Relaxed structures from a DFT study of Hf(cyclo[C(CH2)CHCHCHCH]) adsorbed on Si-terminated HfSi(210) (axes b < c < a)

They can include metastable forms and reference structures, such as a clean host or a free molecule. Learned potentials proposed many of the starting structures, and made any amorphous part.

A slab (C6H6Hf25Si24), relaxed in rev-vdW-DF2 with the first 20 atoms held:
61
Lattice="11.48 0 0 -4.7718 9.3161 0 0 0 22.5" pbc="T T F"
Si 0.788 1.233 6
Si 4.815 4.577 6
Si -1.598 5.891 6
Si 2.429 9.235 6
Hf 9.566 1.217 6.156
Hf 3.223 2.393 6.156
Hf 7.18 5.875 6.156
Hf 0.837 7.051 6.156
Hf 6.514 2.595 6.669
Hf 0.172 3.771 6.669
Hf 4.129 7.253 6.669
Hf -2.214 8.428 6.669
Si 4.923 0.411 6.825
Si 8.95 3.754 6.825
Si 2.537 5.069 6.825
Si 6.564 8.412 6.825
Si 2.329 3.303 8.543
Si 7.395 4.618 8.543
Si -0.057 7.961 8.543
Si 5.009 9.276 8.543
Hf 4.69 4.653 8.703
Hf 0.738 1.109 8.762
Hf -1.653 5.759 8.764
Hf 2.305 9.251 8.761
Hf 4.021 1.316 9.235
Hf 1.648 5.995 9.238
Hf 6.785 7.143 9.249
Si 6.474 2.499 9.312
Hf 9.195 2.485 9.263
Si 0.078 3.757 9.346
Si 4.068 7.186 9.418
Si -2.315 8.409 9.354
Si 4.892 3.309 10.977
Hf 2.23 3.338 11.194
Hf 7.305 4.5 11.246
Hf -0.15 7.987 11.192
Hf 4.982 9.2 11.198
Si -2.546 6.719 11.349
Si -0.141 2.071 11.351
Si 2.57 7.976 11.39
Hf 1.601 0.079 11.634
Hf 6.728 1.267 11.62
Hf -0.802 4.729 11.628
Hf 4.375 5.827 11.787
Si 1.566 5.853 12.033
Si 6.668 7.247 12.025
Si 9.049 2.533 12.084
Si 4.018 1.204 12.156
Hf 5.195 3.385 13.531
H 4.705 6.556 14.076
C 4.342 5.535 14.335
H 7.276 5.352 14.597
H 3.284 5.551 14.619
C 6.609 4.618 15.044
C 5.197 4.81 15.282
H 7.947 2.856 15.375
C 6.956 3.3 15.439
C 5.795 2.661 15.945
C 4.718 3.58 15.871
H 3.679 3.379 16.133
H 5.747 1.648 16.336

A slab (C6H6Hf25Si24), relaxed in rev-vdW-DF2 with the first 20 atoms held:
61
Lattice="11.48 0 0 -4.7718 9.3161 0 0 0 22.5" pbc="T T F"
Si 0.788 1.233 6
Si 4.815 4.577 6
Si -1.598 5.891 6
Si 2.429 9.235 6
Hf 9.566 1.217 6.156
Hf 3.223 2.393 6.156
Hf 7.18 5.875 6.156
Hf 0.837 7.051 6.156
Hf 6.514 2.595 6.669
Hf 0.172 3.771 6.669
Hf 4.129 7.253 6.669
Hf -2.214 8.428 6.669
Si 4.923 0.411 6.825
Si 8.95 3.754 6.825
Si 2.537 5.069 6.825
Si 6.564 8.412 6.825
Si 2.329 3.303 8.543
Si 7.395 4.618 8.543
Si -0.057 7.961 8.543
Si 5.009 9.276 8.543
Hf 2.304 9.311 8.704
Hf 0.733 1.101 8.764
Hf 4.691 4.593 8.761
Hf -1.647 5.767 8.762
Hf 4.035 1.337 9.238
Hf 9.171 2.485 9.248
Hf 1.636 5.975 9.235
Hf 6.809 7.143 9.262
Si 4.089 7.157 9.312
Si -2.307 8.416 9.346
Si 6.454 2.528 9.418
Si 0.072 3.752 9.353
Si 2.507 7.967 10.978
Hf 2.237 3.329 11.192
Hf 7.369 4.543 11.198
Hf -0.155 7.997 11.194
Hf 4.92 9.159 11.246
Si -0.159 2.062 11.349
Si 4.957 3.318 11.389
Si -2.526 6.73 11.351
Hf 1.585 0.071 11.628
Hf -0.784 4.738 11.634
Hf 4.344 5.925 11.619
Hf 6.762 1.17 11.787
Si 3.954 1.195 12.035
Si 9.055 2.591 12.023
Si 6.665 7.191 12.083
Si 1.634 5.862 12.157
Hf 2.812 8.045 13.532
H 7.096 1.902 14.065
C 6.743 0.88 14.334
H 9.682 0.708 14.551
H 5.688 0.892 14.632
C 4.252 9.29 15.012
C 7.615 0.165 15.272
H 5.599 7.534 15.33
C 4.609 7.976 15.409
C 3.458 7.338 15.939
C 2.378 8.254 15.878
H 1.344 8.052 16.16
H 3.42 6.327 16.337

A slab (C6H6Hf25Si24), relaxed in rev-vdW-DF2 with the first 20 atoms held:
61
Lattice="11.48 0 0 -4.7718 9.3161 0 0 0 22.5" pbc="T T F"
Si 0.788 1.233 6
Si 4.815 4.577 6
Si -1.598 5.891 6
Si 2.429 9.235 6
Hf 9.566 1.217 6.156
Hf 3.223 2.393 6.156
Hf 7.18 5.875 6.156
Hf 0.837 7.051 6.156
Hf 6.514 2.595 6.669
Hf 0.172 3.771 6.669
Hf 4.129 7.253 6.669
Hf -2.214 8.428 6.669
Si 4.923 0.411 6.825
Si 8.95 3.754 6.825
Si 2.537 5.069 6.825
Si 6.564 8.412 6.825
Si 2.329 3.303 8.543
Si 7.395 4.618 8.543
Si -0.057 7.961 8.543
Si 5.009 9.276 8.543
Hf 4.69 4.587 8.744
Hf 2.302 9.297 8.709
Hf 0.731 1.106 8.766
Hf -1.649 5.767 8.758
Hf 4.029 1.338 9.244
Hf 1.638 5.974 9.232
Hf 9.174 2.489 9.253
Si 4.09 7.148 9.345
Hf 6.803 7.144 9.257
Si -2.309 8.421 9.347
Si 6.456 2.526 9.386
Si 0.069 3.753 9.351
Si 2.512 7.964 11.002
Hf 2.219 3.331 11.191
Hf 7.358 4.546 11.2
Hf -0.157 8.008 11.204
Hf 4.918 9.173 11.227
Si -2.531 6.739 11.338
Si -0.178 2.064 11.362
Si 4.938 3.332 11.367
Hf 1.586 0.086 11.626
Hf -0.821 4.721 11.622
Hf 6.739 1.192 11.651
Hf 4.331 5.927 11.748
Si 3.975 1.202 12.062
Si 9.008 2.569 12.062
Si 1.562 5.866 12.115
Si 6.67 7.229 12.05
Hf 2.872 7.858 13.551
H 3.895 4.939 14.304
C 4.267 5.972 14.38
H 5.362 6.031 14.39
C 3.607 6.786 15.395
H 1.549 5.872 15.453
H 5.032 8.53 15.539
C 2.173 6.754 15.57
C 4.013 8.156 15.629
C 1.725 8.071 15.85
C 2.854 8.931 15.886
H 0.695 8.374 16.024
H 7.602 0.682 16.096

A slab (C6H6Hf25Si24), relaxed in rev-vdW-DF2 with the first 20 atoms held:
61
Lattice="11.48 0 0 -4.7718 9.3161 0 0 0 22.5" pbc="T T F"
Si 0.788 1.233 6
Si 4.815 4.577 6
Si -1.598 5.891 6
Si 2.429 9.235 6
Hf 9.566 1.217 6.156
Hf 3.223 2.393 6.156
Hf 7.18 5.875 6.156
Hf 0.837 7.051 6.156
Hf 6.514 2.595 6.669
Hf 0.172 3.771 6.669
Hf 4.129 7.253 6.669
Hf -2.214 8.428 6.669
Si 4.923 0.411 6.825
Si 8.95 3.754 6.825
Si 2.537 5.069 6.825
Si 6.564 8.412 6.825
Si 2.329 3.303 8.543
Si 7.395 4.618 8.543
Si -0.057 7.961 8.543
Si 5.009 9.276 8.543
Hf 4.688 4.639 8.709
Hf 2.304 9.245 8.744
Hf 0.737 1.109 8.758
Hf -1.655 5.764 8.766
Hf 4.024 1.316 9.232
Hf 1.643 5.996 9.244
Si 6.476 2.49 9.344
Hf 9.189 2.486 9.258
Si 0.077 3.763 9.347
Hf 6.788 7.147 9.253
Si 4.071 7.184 9.386
Si -2.317 8.411 9.351
Si 4.897 3.305 11.002
Hf 2.229 3.35 11.204
Hf 7.304 4.514 11.227
Hf -0.167 7.99 11.191
Hf 4.973 9.204 11.2
Si -0.145 2.081 11.338
Si -2.563 6.722 11.363
Si 2.553 7.989 11.367
Hf 1.567 0.064 11.622
Hf -0.799 4.744 11.627
Hf 6.718 1.268 11.745
Hf 4.355 5.85 11.651
Si 3.95 1.211 12.117
Si 9.056 2.571 12.051
Si 1.59 5.86 12.062
Si 6.623 7.228 12.062
Hf 5.278 3.207 13.55
H 6.252 0.276 14.308
C 6.648 1.301 14.375
H 7.745 1.334 14.371
C 6.02 2.136 15.391
H 3.944 1.266 15.487
H 7.484 3.849 15.499
C 4.588 2.136 15.587
C 6.459 3.498 15.607
C 4.173 3.465 15.863
C 5.321 4.3 15.876
H 3.153 3.792 16.051
H 5.324 5.369 16.077

A slab (C6H6Hf25Si24), relaxed in rev-vdW-DF2 with the first 20 atoms held:
61
Lattice="11.48 0 0 -4.7718 9.3161 0 0 0 22.5" pbc="T T F"
Si 0.788 1.233 6
Si 4.815 4.577 6
Si -1.598 5.891 6
Si 2.429 9.235 6
Hf 9.566 1.217 6.156
Hf 3.223 2.393 6.156
Hf 7.18 5.875 6.156
Hf 0.837 7.051 6.156
Hf 6.514 2.595 6.669
Hf 0.172 3.771 6.669
Hf 4.129 7.253 6.669
Hf -2.214 8.428 6.669
Si 4.923 0.411 6.825
Si 8.95 3.754 6.825
Si 2.537 5.069 6.825
Si 6.564 8.412 6.825
Si 2.329 3.303 8.543
Si 7.395 4.618 8.543
Si -0.057 7.961 8.543
Si 5.009 9.276 8.543
Hf 4.688 4.648 8.71
Hf 0.736 1.11 8.761
Hf -1.657 5.76 8.766
Hf 2.304 9.249 8.753
Hf 4.027 1.319 9.227
Hf 1.644 5.995 9.235
Hf 6.786 7.145 9.23
Si 6.477 2.507 9.309
Hf 9.2 2.486 9.259
Si 0.079 3.761 9.35
Si -2.315 8.413 9.348
Si 4.066 7.183 9.404
Si 4.901 3.3 10.99
Hf 2.24 3.333 11.209
Hf -0.148 7.984 11.181
Hf 4.973 9.211 11.183
Si -2.546 6.735 11.341
Si -0.145 2.078 11.356
Hf 7.313 4.5 11.362
Si 2.57 7.968 11.379
Hf 1.595 0.085 11.624
Hf 6.715 1.243 11.593
Hf -0.806 4.729 11.628
Hf 4.367 5.826 11.727
Si 1.573 5.854 12.035
Si 6.64 7.279 11.974
Si 4.013 1.202 12.125
Si 9.039 2.502 12.084
Hf 5.289 3.394 13.517
H 7.619 5.633 13.792
H 4.611 6.483 13.971
C 7.156 4.74 14.227
C 4.7 5.459 14.403
H 7.902 4.096 14.71
H 2.544 4.925 14.751
C 3.592 4.727 14.962
C 5.934 4.918 15.008
C 4.09 3.726 15.811
C 5.506 3.845 15.869
H 3.487 2.996 16.346
H 6.177 3.199 16.433
